Relaxed point defects in SrBaCuH4F (Ama2)

Each is one defect in a periodic cell, named by the atoms that it adds and removes. Nearby atoms may have rearranged, and its site needn't be the most stable one. Unless it was free, the lattice is the bulk crystal's, which may come from another functional.

One F vacancy (Ba8Cu8F7H32Sr8, charge +1), loosely relaxed in r2SCAN+rVV10:
63
Lattice="0 6.927 6.9016 -7.4539 -6.927 2.3005 7.4539 -6.927 2.3005" pbc="T T T"
H 0.588 -2.08 1.609
F -5.595 -5.275 1.999
F 1.86 -5.266 2.059
Ba -1.847 -2.997 2.071
Sr -0.018 -6.923 2.312
Sr 3.738 -6.92 2.318
Cu 1.859 -1.343 2.283
H -1.877 1.447 3.82
H 0.608 -9.134 3.936
H -4.312 -9.018 3.938
H -3.154 -4.76 3.886
H 6.887 -4.763 3.889
H -0.594 -4.748 3.882
H 4.326 -4.75 3.874
H 1.862 -1.459 3.864
H 3.117 -9.156 3.965
H 1.863 -6.764 4.13
H -1.907 -7.086 4.182
H 5.628 -7.087 4.189
Ba -5.589 -3.852 4.272
F -1.966 -1.725 4.342
Ba -1.851 -9.928 4.37
H -5.591 -6.665 4.366
Ba 1.867 -3.965 4.424
Cu 1.862 -8.307 4.526
Cu -1.87 -5.513 4.525
Cu 5.597 -5.511 4.526
Sr -0.128 -0.133 4.503
H 1.861 0.23 6.049
H 1.867 -8.296 6.126
H -1.829 -5.485 6.12
H 0.574 -2.118 6.133
H 3.156 -2.121 6.148
H -0.541 2.117 6.125
H -6.838 -2.318 6.212
H -3.119 2.215 6.217
H -4.358 -2.365 6.265
H -1.9 -0.157 6.424
F -1.769 -8.652 6.637
F 1.858 -5.24 6.668
Ba -1.864 -2.981 6.722
Ba 5.614 -2.974 6.716
Cu 1.862 -1.305 6.715
Sr -3.6 -7.057 6.797
Cu -5.597 -1.501 6.836
Cu -1.841 1.405 6.81
Ba 1.873 3.005 6.791
Sr 0.019 -6.914 6.899
Sr 3.709 -6.903 6.894
H 1.863 -1.295 8.314
H -3.183 -4.827 8.394
H -5.6 -1.435 8.437
H -1.823 1.425 8.405
H 5.538 1.426 8.403
H -0.604 -4.705 8.548
H -1.824 -7.086 8.726
H 1.876 -6.867 8.729
Ba 1.865 -3.882 8.954
F -1.865 -1.666 8.955
F 5.577 -1.664 8.956
Cu -1.893 -5.523 9.109
Sr -3.716 0.006 9.16
Sr -0.024 -6.919 11.461

One F vacancy (Ba8Cu8F7H32Sr8, charge -1, atomic moments summing to 0.6 μB), relaxed in r2SCAN+rVV10:
63
Lattice="0 6.927 6.9016 -7.4539 -6.927 2.3005 7.4539 -6.927 2.3005" pbc="T T T"
H 0.589 -2.161 1.599
F 1.873 -5.306 2.011
F -5.622 -5.245 2.061
Ba -1.882 -2.976 2.083
Sr -3.75 -6.905 2.315
Cu 1.846 -1.395 2.273
H 3.147 -9.061 3.801
H 0.595 -9.05 3.766
H -0.575 -4.769 3.805
H 4.311 -4.76 3.818
H -3.112 -4.74 3.867
H 6.842 -4.715 3.914
H 1.84 -1.438 3.863
H -4.308 -9.09 3.974
H 5.594 -7.086 4.14
H -1.872 -7.086 4.156
H -5.597 -6.755 4.219
H 1.865 -6.774 4.16
F -1.943 -1.698 4.335
Ba -1.807 -9.921 4.376
Ba 1.868 -3.974 4.374
Cu 1.863 -8.348 4.502
Cu -1.836 -5.517 4.515
Cu 5.562 -5.522 4.516
Ba -5.589 -3.985 4.536
Sr 0.005 -13.841 4.6
Sr -0.094 -0.032 4.569
H 1.874 -8.422 6.09
H -1.72 -5.499 6.109
H 5.472 -5.517 6.113
H 0.563 -2.195 6.185
H 3.174 -2.202 6.196
H -4.327 -2.07 6.174
H 1.865 0.147 6.199
H -0.576 2.106 6.248
H -3.13 2.213 6.202
H -1.927 -0.166 6.455
F -1.795 -8.623 6.628
F 1.857 -5.252 6.644
Ba -1.976 -3.012 6.707
Ba 5.72 -3.017 6.69
Ba 1.879 2.941 6.652
Sr -3.64 -6.967 6.838
Cu 1.868 -1.399 6.752
Cu -5.593 -1.344 6.846
Cu -1.896 1.394 6.845
Sr 0.034 -6.946 6.888
Sr 3.692 -6.938 6.9
H 0.604 -8.982 8.442
H -5.593 -1.43 8.434
H 1.868 -1.363 8.35
H -1.91 1.421 8.438
H 5.611 1.406 8.431
H -3.144 -4.833 8.49
H -0.597 -4.669 8.57
H -1.79 -7.089 8.742
H 1.857 -6.705 8.783
F -1.915 -1.66 8.946
F 5.615 -1.679 8.932
Ba 1.878 -3.918 8.998
Cu -1.844 -5.532 9.134
Sr -0.023 -0.002 9.153
Sr 3.743 -0.008 9.161

One F vacancy (Ba8Cu8F7H32Sr8, charge -2, atomic moments summing to 0.3 μB), loosely relaxed in r2SCAN+rVV10:
63
Lattice="0 6.927 6.9016 -7.4539 -6.927 2.3005 7.4539 -6.927 2.3005" pbc="T T T"
H 0.6 -2.181 1.548
H 3.159 -2.175 1.734
F 1.877 -5.34 2.011
F -5.645 -5.237 2.065
Ba -1.856 -2.982 2.093
Cu 1.825 -1.41 2.278
Sr -3.767 -6.871 2.372
H 0.605 -9.029 3.668
H -0.556 -4.793 3.723
H 3.147 -9.069 3.799
H 4.303 -4.78 3.825
H -3.086 -4.72 3.831
H 6.837 -4.715 3.943
H 1.778 -1.454 3.867
H 5.583 -7.098 4.149
H -1.855 -7.077 4.183
H -5.635 -6.766 4.23
H 1.849 -6.775 4.165
F -1.941 -1.685 4.349
Ba -1.748 -9.944 4.383
Ba 1.853 -3.983 4.368
Cu 1.849 -8.355 4.491
Cu -1.812 -5.499 4.505
Cu 5.557 -5.535 4.522
Ba -5.591 -3.99 4.572
Sr -0.07 -0.004 4.59
H 1.911 -8.408 6.086
H -1.649 -5.463 6.094
H 5.476 -5.522 6.119
H 0.574 -2.238 6.201
H 3.18 -2.205 6.153
H -4.34 -2.054 6.153
H 1.85 0.132 6.201
H -3.119 2.225 6.179
H -0.571 2.115 6.254
H -1.92 -0.158 6.459
F -1.81 -8.591 6.632
F 1.87 -5.249 6.639
Ba 1.9 2.92 6.641
Ba 5.731 -3.022 6.676
Cu 1.877 -1.414 6.749
Sr -3.669 -6.94 6.822
Ba -2.024 -3.033 6.755
Cu -1.897 1.402 6.848
Sr 0.055 -6.954 6.875
Sr 3.689 -6.93 6.916
Cu -5.589 -1.333 6.855
H 1.906 -1.375 8.346
H -3.17 -4.898 8.417
H -5.569 -1.421 8.441
H -1.928 1.427 8.436
H 5.608 1.385 8.448
H 0.597 -8.962 8.454
H -0.631 -4.612 8.641
H -1.749 -7.087 8.751
H 1.839 -6.691 8.79
F 5.61 -1.684 8.929
Ba 1.87 -3.92 8.989
F -1.978 -1.615 8.97
Cu -1.872 -5.531 9.146
Sr -0.023 -0.012 9.121
Sr 3.742 -0.005 9.169
Sr 0.007 -6.919 11.496

One H vacancy (Ba8Cu8F8H31Sr8, charge +1), loosely relaxed in r2SCAN+rVV10:
63
Lattice="0 6.927 6.9016 -7.4539 -6.927 2.3005 7.4539 -6.927 2.3005" pbc="T T T"
H 0.578 -2.263 1.935
F 1.883 -5.342 1.956
F -5.543 -5.241 2.125
Ba -1.95 -2.905 2.125
H 3.104 -2.364 2.348
Sr -7.348 -6.916 2.419
Cu 1.826 -1.439 2.522
H 3.143 -9.023 3.492
H 4.368 -4.825 3.545
H 0.63 -9.099 3.665
H -3.12 -4.8 3.774
H 1.841 -6.807 3.949
H -1.621 -6.996 4.014
H 5.727 -7.029 4.214
H 6.881 -4.646 4.222
H -0.68 -4.372 4.23
Cu 1.924 -8.352 4.313
Ba 1.934 -4.156 4.339
Ba -1.8 -9.856 4.36
F -1.909 -1.573 4.362
Sr -0.149 0.204 4.366
F 1.883 1.726 4.448
Cu -1.825 -5.481 4.482
Cu 5.496 -5.463 4.488
Ba -5.504 -3.932 4.469
H 1.659 -1.48 4.514
H -5.692 -6.796 4.58
Sr -3.768 -0.007 4.676
H 1.969 -8.41 5.907
H -0.572 2.178 5.979
H -1.972 -5.53 6.08
H 5.213 -5.365 6.058
H -4.289 -2.13 6.243
Cu 1.825 -1.511 6.346
H -3.118 2.255 6.425
H 3.052 -2.526 6.504
H -1.839 -0.101 6.526
F -1.872 -8.57 6.63
F 1.847 -5.352 6.62
Ba -1.803 -3.001 6.631
Ba 5.634 -2.919 6.696
H 2.037 0.035 6.681
Ba 1.815 3.017 6.739
Sr -0.027 -6.933 6.775
Cu -1.762 1.476 6.811
Sr -3.732 -6.891 6.873
Cu -5.561 -1.361 6.902
H 0.589 -2.146 7.149
H -0.566 -4.844 8.256
H -1.521 1.557 8.393
H 0.639 -9.032 8.523
H -5.471 -1.387 8.521
H -3.103 -4.651 8.726
H -2.031 -7.057 8.791
H 1.927 -6.719 8.863
Ba 1.823 -3.978 8.929
F -1.947 -1.681 8.91
Sr 0.078 -0.153 8.934
F 5.747 -1.63 8.958
Sr 3.878 0.049 8.976
Sr -3.557 0.166 9.018
Cu -1.762 -5.497 9.105
H -1.532 -5.449 10.689

One Ba vacancy (Ba7Cu8F8H32Sr8, charge -2), loosely relaxed in r2SCAN+rVV10:
63
Lattice="0 6.927 6.9016 -7.4539 -6.927 2.3005 7.4539 -6.927 2.3005" pbc="T T T"
Sr 0.007 0.088 0.1
H 0.564 -2.296 1.719
H 3.16 -2.303 1.734
F 1.857 -5.287 1.935
F -5.596 -5.301 1.971
Ba -2.007 -2.99 2.111
Cu 1.859 -1.486 2.267
Sr -3.747 -6.838 2.405
H 0.598 -9.021 3.654
H 3.13 -9.022 3.661
H 4.273 -4.781 3.738
H -0.545 -4.768 3.759
H 1.865 -1.465 3.875
H 1.859 -6.779 4.061
H -3.094 -4.784 4.062
H 6.817 -4.78 4.073
H -1.772 -7.1 4.172
H 5.494 -7.103 4.17
H -5.599 -6.868 4.198
F -1.858 -1.67 4.324
Ba -1.709 -9.911 4.412
Ba 1.868 -4.008 4.356
Sr 0.004 0.094 4.421
F 1.86 1.657 4.385
Cu 1.861 -8.349 4.455
Cu -1.743 -5.527 4.521
Cu 5.463 -5.529 4.519
Sr -3.781 -0.104 4.627
H 1.867 -8.515 6.037
H -1.647 -5.502 6.119
H 5.376 -5.506 6.118
H 0.588 -2.272 6.173
H 3.137 -2.296 6.215
H -3.111 2.224 6.2
H -0.586 2.217 6.181
H -1.776 -0.13 6.384
H 1.878 0.101 6.388
H -4.236 -1.957 6.483
F -1.887 -8.597 6.627
F 1.854 -5.32 6.622
Ba -1.91 -2.979 6.646
Ba 5.666 -2.989 6.647
Ba 1.855 3.036 6.602
Sr -3.738 -6.831 6.721
Cu 1.86 -1.454 6.753
Cu -1.848 1.416 6.807
Sr 0.045 -7.041 6.923
Cu -5.599 -1.267 6.97
H 1.852 -1.449 8.352
H -1.872 1.423 8.402
H 5.591 1.429 8.401
H -3.14 -4.717 8.453
H -0.617 -4.682 8.529
H -5.597 -1.315 8.572
H 0.523 -8.899 8.735
H -1.952 -7.052 8.683
H 1.852 -6.685 8.745
F -1.914 -1.665 8.927
F 5.634 -1.667 8.925
Ba 1.877 -3.974 8.991
Cu -1.886 -5.507 9.107
Sr -0.009 -0.023 9.097
Sr 3.724 -0.027 9.087

One Cu vacancy (Ba8Cu7F8H32Sr8, charge -1), loosely relaxed in r2SCAN+rVV10:
63
Lattice="0 6.927 6.9016 -7.4539 -6.927 2.3005 7.4539 -6.927 2.3005" pbc="T T T"
H 0.603 -2.174 1.568
F -5.595 -5.227 1.935
F 1.861 -5.213 2.096
Ba -1.829 -2.939 2.088
Cu 1.868 -1.377 2.201
H -3.124 -4.743 3.832
H 1.872 -1.389 3.801
H -1.741 1.344 3.818
H -4.323 -9.109 3.871
H 6.858 -4.729 3.859
H 0.59 -9.123 3.963
H 3.136 -9.14 3.984
H -1.849 -7.084 4.044
H 5.571 -7.079 4.048
H -5.589 -6.774 4.019
H -0.608 -4.726 3.983
H 4.34 -4.72 3.969
H 1.869 -6.761 4.194
Ba -5.589 -3.99 4.347
F -1.939 -1.642 4.329
F 1.857 1.65 4.308
Ba -1.869 -9.863 4.393
Ba 1.861 -3.887 4.43
Cu -1.894 -5.552 4.517
Cu 5.618 -5.547 4.519
Cu 1.862 -8.324 4.577
Sr 0.053 -0.09 4.786
Sr 3.672 -0.087 4.798
H 0.386 -2.313 6.014
H 3.345 -2.324 6.045
H -1.985 -5.586 6.115
H 1.867 -8.354 6.175
H -4.333 -2.191 6.158
H -3.143 2.192 6.186
H -0.585 2.18 6.216
H -1.908 -0.146 6.498
F -1.8 -8.563 6.632
H 1.867 0.321 6.553
F 1.857 -5.233 6.651
Ba -1.919 -3.027 6.653
Ba 5.682 -3.029 6.654
Ba 1.864 2.968 6.706
Cu -5.596 -1.418 6.798
Cu -1.875 1.429 6.838
Sr 0.001 -6.897 6.865
Sr 3.725 -6.895 6.861
H 0.608 -9.101 8.421
H -5.599 -1.443 8.391
H -1.842 1.472 8.431
H 5.576 1.475 8.433
H -3.136 -4.762 8.498
H -0.579 -4.728 8.501
H 1.862 -1.367 8.58
H 1.868 -6.78 8.728
H -1.817 -7.073 8.806
Ba 1.86 -3.785 8.905
F -1.841 -1.697 8.901
F 5.561 -1.693 8.902
Cu -1.85 -5.497 9.14
Sr -3.722 0.009 9.098
Sr 0.04 -0.012 9.133
Sr 3.686 -0.008 9.128
Sr -0.01 -6.914 11.41

One interstitial F atom (Ba8Cu8F9H32Sr8, charge -1), loosely relaxed in r2SCAN+rVV10:
65
Lattice="0 6.927 6.9016 -7.4539 -6.927 2.3005 7.4539 -6.927 2.3005" pbc="T T T"
F -5.464 -5.251 1.989
F 1.776 -5.233 1.987
Ba -1.832 -2.911 1.962
Sr -3.645 -6.903 2.297
Sr -0.018 -6.901 2.336
Cu 2.025 -1.409 2.273
H 0.675 -2.305 2.385
H -1.826 1.35 3.661
H -4.314 -9.145 3.757
H 0.601 -9.084 3.797
H 5.623 -7.079 3.785
H 4.327 -4.766 3.775
H 2.295 -1.39 3.847
H -3.112 -4.755 3.868
H -0.561 -4.758 3.872
H -5.669 -6.828 4.088
H 2.025 -6.829 4.078
H -1.851 -7.055 4.212
F -1.846 -1.652 4.244
Ba -5.557 -3.903 4.338
F 1.923 1.694 4.298
Cu 5.626 -5.553 4.369
Ba 1.885 -3.923 4.359
Sr 0.09 -0.076 4.373
Ba -1.844 -9.82 4.471
Cu -1.841 -5.48 4.536
H 3.053 -9.345 4.563
Cu 1.789 -8.335 4.57
H 0.571 -2.089 5.927
H -4.238 -2.143 5.975
H -3.094 1.931 5.983
H -0.548 1.866 5.959
H -0.531 -11.681 6.092
H -1.813 -5.408 6.129
H 1.609 -8.282 6.159
H 3.087 -2.271 6.315
H -6.775 -2.245 6.271
H 1.964 0.184 6.414
H -1.949 -0.304 6.455
F 1.859 -5.226 6.625
Sr 3.714 -6.971 6.742
Ba -1.81 -2.893 6.694
Cu -5.452 -1.404 6.743
Cu 1.774 -1.377 6.731
Cu -1.823 1.253 6.726
Ba 1.671 3.049 6.652
F -0.473 4.656 6.663
F -1.827 -8.535 6.771
Ba 5.631 -3.034 6.804
Sr -3.634 -6.807 6.982
Sr -0.004 -6.834 6.985
H -5.331 -1.422 8.338
H 1.64 -1.402 8.327
H -1.811 1.466 8.303
H -3.15 -4.727 8.582
H -0.517 -4.732 8.575
H 1.867 -6.761 8.724
F 4.273 -2.238 8.948
H -1.835 -7.059 8.979
Ba 2.093 -3.844 8.972
F -1.831 -1.66 8.99
Sr 3.653 0.082 8.969
Cu -1.835 -5.445 9.199
H -1.817 -5.393 10.783
Sr 0.122 -6.866 11.291

One interstitial H atom (Ba8Cu8F8H33Sr8, charge +1), loosely relaxed in r2SCAN+rVV10:
65
Lattice="0 6.927 6.9016 -7.4539 -6.927 2.3005 7.4539 -6.927 2.3005" pbc="T T T"
H 0.587 -2.169 1.529
H 3.097 -2.307 1.732
F -5.581 -5.372 2.005
F 1.838 -5.284 2.122
Ba -1.843 -2.996 2.098
Cu 1.843 -1.447 2.253
H -3.134 -4.828 3.654
H 4.328 -4.779 3.819
H 0.568 -9.177 3.889
H 1.727 -1.459 3.854
H 6.863 -4.675 4.014
H 5.605 -7.078 4.141
H -1.679 -7.051 4.211
H -5.527 -6.827 4.153
H 1.973 -6.867 4.3
H -0.645 -4.587 4.303
Ba -1.861 -9.91 4.421
Cu 1.886 -8.433 4.398
Ba -5.525 -4.139 4.406
Ba 1.883 -3.948 4.441
F -1.85 -1.674 4.351
F 1.868 1.572 4.413
Cu -1.966 -5.496 4.518
Cu 5.587 -5.52 4.523
H 3.046 -9.471 4.63
Sr -0.072 0.021 4.612
Sr 3.63 -0.1 4.686
H -4.319 -2.141 6.011
H -2.265 -5.459 6.098
H 5.495 -5.504 6.121
H -0.625 2.103 6.129
H 1.57 -8.408 6.198
H 3.135 -2.211 6.227
H -3.158 2.252 6.343
H -6.73 -2.669 6.539
H -2.02 -0.17 6.467
F 1.86 -5.346 6.635
H 0.621 -2.359 6.571
H 1.783 0.088 6.623
F -1.875 -8.589 6.676
Sr -0.222 -6.741 6.707
Ba -1.916 -2.978 6.709
Ba 5.591 -3 6.715
Cu -5.65 -1.502 6.677
Ba 1.787 2.949 6.722
Sr 3.706 -6.983 6.784
Cu -1.891 1.386 6.836
Cu 1.904 -1.476 6.973
H 1.582 -8.414 7.131
H -0.65 -4.805 8.27
H -5.412 -1.459 8.282
H -1.717 1.41 8.43
H 2.088 -1.496 8.605
H 1.529 -6.902 8.68
H -1.972 -7.067 8.792
H -3.156 -4.645 8.793
Ba 1.764 -4.06 8.997
F -1.839 -1.688 8.975
F 5.588 -1.673 8.957
Cu -1.831 -5.504 9.122
Sr 0.054 -0.082 9.139
Sr 3.859 0.133 9.061
Sr -7.381 -0.096 9.18
Sr -3.648 -0.004 9.173
H -1.561 -5.453 10.695

One interstitial Cu atom (Ba8Cu9F8H32Sr8, charge +1), loosely relaxed in r2SCAN+rVV10:
65
Lattice="0 6.927 6.9016 -7.4539 -6.927 2.3005 7.4539 -6.927 2.3005" pbc="T T T"
Sr 0.025 -0.02 0.251
H 0.612 -2.166 1.62
H 3.125 -2.318 1.769
F -5.621 -5.284 2.084
F 1.865 -5.288 2.061
Ba -1.872 -2.953 2.098
Sr -3.674 -6.861 2.308
Cu 1.892 -1.424 2.279
H -3.182 -4.692 3.719
H 3.154 -9.156 3.754
H 4.323 -4.756 3.897
H 1.8 -1.408 3.871
H -1.889 1.429 3.868
H 0.543 -9.059 3.975
H 6.867 -4.775 3.989
H -1.786 -6.995 4.144
H 1.786 -6.825 4.144
H -0.57 -4.71 4.124
H 5.531 -7.092 4.224
H -5.45 -6.788 4.221
Ba -1.857 -10.012 4.348
Ba -5.582 -3.957 4.425
Ba 1.91 -3.91 4.371
F -1.88 -1.658 4.372
F 1.855 1.679 4.37
Cu 1.94 -8.411 4.467
Cu -1.984 -5.413 4.477
Cu 5.556 -5.524 4.578
Sr -0.025 0.011 4.629
Sr 3.696 -0.027 4.557
H 1.951 -8.401 6.071
Sr -0.038 -6.897 6.069
H -2.06 -5.437 6.08
H -4.282 -2.135 6.108
H 3.159 -2.112 6.126
H 0.602 -2.207 6.223
H -3.185 2.124 6.218
H -0.615 2.212 6.176
H -1.827 -0.155 6.508
H 1.791 0.142 6.499
F -1.864 -8.582 6.559
F 1.825 -5.299 6.589
Ba -1.865 -2.958 6.726
Ba 5.515 -3.008 6.69
Ba 1.858 2.935 6.727
Cu 1.882 -1.43 6.833
Cu -1.868 1.421 6.832
Sr 3.718 -6.919 6.868
Cu -5.431 -1.465 6.929
H 1.917 -1.496 8.423
H 5.66 1.286 8.439
H -1.798 1.471 8.43
H -5.439 -1.448 8.503
H -1.527 -7.082 8.617
H -3.146 -5.032 8.6
H 0.529 -8.978 8.695
Cu 0.046 -7.294 8.821
H 1.648 -6.807 8.772
H -0.775 -4.272 8.833
F 5.622 -1.652 8.936
Ba 1.791 -4.019 8.988
F -1.918 -1.65 8.975
Sr 0.01 -0.048 9.047
Cu -1.703 -5.54 9.131
Sr 3.737 -0.025 9.192

F in place of one Ba atom (Ba7Cu8F9H32Sr8, charge -3), loosely relaxed in r2SCAN+rVV10:
64
Lattice="0 6.927 6.9016 -7.4539 -6.927 2.3005 7.4539 -6.927 2.3005" pbc="T T T"
H 0.517 -2.314 1.6
F 1.877 -5.284 1.948
F -4.177 -4.706 1.903
H 3.187 -2.289 1.89
Ba -2.139 -3.108 2.143
Cu 1.788 -1.504 2.225
Sr 7.367 -6.968 2.318
Sr 3.714 -6.913 2.329
Sr -3.584 -6.892 2.42
H 0.647 -8.873 3.618
H 4.296 -4.75 3.706
H 3.152 -8.825 3.814
H -0.554 -4.757 3.775
H 1.654 -1.458 3.836
H -5.627 -6.88 4.085
H 1.846 -6.674 4.134
F 0.473 -11.668 4.234
H -1.714 -7.139 4.153
H 5.592 -7.044 4.203
F -1.903 -1.698 4.322
Sr -0.099 0.186 4.257
H -3.088 -4.861 4.441
Ba 1.875 -4.031 4.409
F 1.876 1.574 4.385
Ba -1.494 -10.016 4.466
Cu 1.826 -8.23 4.536
Cu -1.668 -5.59 4.562
Cu 5.386 -5.498 4.601
H 6.767 -4.679 4.63
Sr -3.844 -0.159 4.709
H 3.123 -2.067 5.924
H -0.569 2.171 5.892
H 1.737 -8.514 6.096
H -1.501 -5.567 6.147
H 5.059 -5.492 6.155
H -3.074 2.264 6.222
H -1.826 -0.156 6.336
H 0.688 -2.612 6.49
H -4.323 -2.042 6.508
H 1.399 0.017 6.455
F -1.814 -8.606 6.633
Sr -3.748 -6.904 6.58
Ba -1.905 -3.057 6.633
Ba 1.839 2.964 6.606
F 1.865 -5.354 6.731
Ba 5.511 -2.988 6.67
Cu 1.842 -1.494 6.744
Cu -1.756 1.405 6.693
Sr 0.042 -7.017 7.087
Cu -5.562 -1.245 7.133
H -3.24 -4.8 8.23
H 2.096 -1.49 8.327
H -1.593 1.414 8.288
H 5.365 1.439 8.326
H -0.701 -4.784 8.503
H -2.038 -7.111 8.69
H -5.469 -1.329 8.718
F -1.814 -1.719 8.922
H 1.885 -6.653 8.972
Cu -2.064 -5.547 9.031
F 5.511 -1.691 8.975
Sr 0.098 -0.078 9.034
H 0.42 -8.773 9.127
Ba 1.848 -3.967 9.13

F in place of one Cu atom (Ba8Cu7F9H32Sr8, charge +2), loosely relaxed in r2SCAN+rVV10:
64
Lattice="0 6.927 6.9016 -7.4539 -6.927 2.3005 7.4539 -6.927 2.3005" pbc="T T T"
H 0.663 -2.262 1.572
F -5.597 -5.248 1.902
F 1.73 -5.336 1.963
Ba -1.747 -3.074 2.068
Cu 1.85 -1.41 2.227
H 1.553 -8.231 2.748
H -3.089 -4.878 3.688
H 4.289 -4.921 3.744
H -1.871 1.405 3.749
H 1.805 -1.421 3.847
H 3.269 -9.206 3.882
H -4.309 -9.104 3.935
H -1.455 -7.068 3.913
H 6.851 -4.701 3.903
H 5.677 -7.138 4.111
H -5.66 -6.794 4.097
Cu 1.822 -8.389 4.231
H 0.866 -9.56 4.331
H 2.241 -6.933 4.332
H -0.644 -4.5 4.348
F -1.956 -1.707 4.281
Ba -1.848 -9.863 4.362
Cu -1.844 -5.602 4.434
Ba -5.5 -4.124 4.386
Ba 1.947 -3.915 4.377
Cu 5.593 -5.569 4.456
Sr -0.109 -0.065 4.5
F 1.796 1.521 4.462
Sr 3.637 -0.152 4.884
H 1.78 -8.37 5.731
H -2.187 -5.714 6.011
H -4.374 -2.327 6.216
H 3.268 -2.371 6.329
H -1.876 -0.176 6.401
H -0.492 2.05 6.401
F 1.796 -5.309 6.496
Ba 1.947 3.21 6.525
F -1.93 -8.59 6.609
Ba -1.935 -3.139 6.56
Ba 5.753 -3.028 6.609
Cu -5.634 -1.379 6.561
H 0.376 -1.913 6.739
Cu -1.966 1.41 6.702
Sr -0.139 -6.869 6.773
Sr 3.733 -6.922 6.769
F 2.166 0.256 7.097
H 1.972 0.938 7.919
H 0.624 -9.054 8.115
H 4.334 -4.763 8.21
H -5.735 -1.336 8.164
H -2.086 1.41 8.295
H -0.576 -4.786 8.44
H 5.614 1.475 8.414
H 1.926 -6.755 8.537
H -3.157 -4.793 8.502
Sr -0.276 -0.16 8.55
H -1.864 -7.105 8.846
Ba 1.946 -3.966 8.785
F -2.074 -1.787 8.838
F 5.722 -1.76 8.907
Cu -1.85 -5.514 9.124
Sr 3.944 -0.15 9.145
Sr -3.806 -0.024 9.135
Sr 0.008 -6.875 11.419

H in place of one Ba atom (Ba7Cu8F8H33Sr8, charge -1), loosely relaxed in r2SCAN+rVV10:
64
Lattice="0 6.927 6.9016 -7.4539 -6.927 2.3005 7.4539 -6.927 2.3005" pbc="T T T"
H 0.607 -2.193 1.608
F -5.59 -5.328 1.963
F 1.872 -5.261 2.007
H 3.155 -2.372 1.981
Ba -1.888 -2.985 2.099
Cu 1.86 -1.479 2.341
Sr -7.312 -6.913 2.432
Sr -3.707 -6.755 2.472
H 0.571 -9.085 3.47
H 4.354 -4.755 3.628
Cu 2.016 -8.41 3.758
H -0.497 -4.722 3.848
H 3.088 -9.524 3.981
H -3.039 -4.756 4.009
H 1.685 -1.478 3.958
H -1.636 -7.084 4.157
H 5.535 -7.065 4.179
H 2.029 -6.913 4.206
H 6.925 -4.795 4.216
H -5.511 -6.854 4.31
F -1.767 -1.633 4.313
Sr -0.018 0.237 4.329
Ba -1.678 -9.878 4.401
Ba 1.957 -4.013 4.382
Cu -1.716 -5.519 4.525
Cu 5.504 -5.483 4.488
Sr -3.733 -0.113 4.524
F 1.924 1.672 4.502
H 0.984 -9.323 5.726
H -4.375 -2.103 6.046
H -1.769 -5.528 6.126
H 5.283 -5.432 6.069
H -3.121 2.13 6.075
H -0.574 2.255 6.161
H 3.151 -2.284 6.274
H 0.679 -9.666 6.363
H -1.699 -0.128 6.364
F 1.86 -5.442 6.516
Ba -1.983 -2.971 6.645
H 1.799 0.065 6.611
F -1.908 -8.58 6.652
Ba 5.628 -2.96 6.686
Cu -1.836 1.422 6.74
Ba 1.878 3.065 6.674
Sr -3.786 -6.896 6.775
H 0.652 -2.461 6.808
Sr -0.021 -6.99 6.93
Cu -5.51 -1.313 6.854
Cu 1.932 -1.484 6.955
H -0.58 -4.818 8.257
H -1.878 1.46 8.339
H -5.341 -1.337 8.447
H 1.916 -6.741 8.626
H -2.06 -7.019 8.747
H 2.128 -1.434 8.715
H 0.481 -8.816 8.84
H -3.086 -4.592 8.773
Ba 1.862 -4.129 8.903
F -1.978 -1.619 8.926
F 5.685 -1.617 8.945
Sr 0.002 -0.019 8.938
Sr 3.915 0.178 8.951
Cu -1.777 -5.473 9.091
H -1.488 -5.439 10.663

Ba in place of one F atom (Ba9Cu8F7H32Sr8, charge +1, atomic moments summing to 0.8 μB), loosely relaxed in r2SCAN+rVV10:
64
Lattice="0 6.927 6.9016 -7.4539 -6.927 2.3005 7.4539 -6.927 2.3005" pbc="T T T"
Sr 0.003 -0.003 0.009
H 0.55 -2.001 1.792
F -5.615 -5.278 1.926
Ba -1.845 -3.194 1.854
F 1.84 -5.306 2.095
Cu 1.914 -1.279 2.315
Sr 3.773 -6.819 2.371
H 0.64 -8.939 3.64
H -2.979 -4.941 3.604
H -0.553 -4.668 3.737
H 1.893 -1.482 3.884
H 3.095 -9.236 4.011
Ba -5.127 -3.763 4.015
H -1.715 1.42 3.966
H -4.155 -8.88 4.1
H -1.663 -7.112 4.103
H 4.399 -4.718 4.062
H 2.128 -6.708 4.207
H 7.024 -4.629 4.162
F -2.461 -2.023 4.246
H 5.695 -7.074 4.317
Sr -0.347 -0.766 4.319
Cu 1.839 -8.252 4.444
H -5.546 -6.622 4.356
Cu -1.718 -5.549 4.441
Ba 1.857 -4.005 4.421
Ba 0.646 2.341 4.405
Ba -1.656 -9.82 4.484
Cu 5.695 -5.487 4.649
H 3.024 -2.089 5.946
H 1.587 0.167 5.94
H -1.757 -5.48 6.03
H 1.749 -8.273 6.054
H -1.863 -0.199 6.197
H -3.136 2.206 6.192
H 0.49 -2.268 6.253
H -4.725 -2.801 6.622
H -0.577 2.394 6.621
F -1.905 -8.528 6.665
Sr 3.656 -6.84 6.739
F 1.806 -5.235 6.677
Ba 5.336 -2.767 6.721
Cu 1.791 -1.321 6.651
Cu -1.828 1.336 6.679
Sr -3.693 -6.905 6.778
Ba -2.097 -3.074 6.751
Cu -5.69 -1.517 6.87
Sr -0.028 -6.922 6.977
Ba 2.225 3.249 7.102
H 2.011 -1.277 8.235
H -1.92 1.243 8.288
H 0.424 -8.99 8.381
H -3.172 -4.896 8.445
H -0.623 -4.717 8.537
H -5.613 -1.351 8.486
H 5.615 1.52 8.493
H 2.053 -6.942 8.682
H -1.846 -7.053 8.849
Ba 1.804 -3.87 8.93
F -1.932 -1.716 8.946
F 5.49 -1.566 8.998
Sr -0.013 -0.018 9.021
Sr -3.719 -0.005 9.149
Cu -1.886 -5.489 9.199
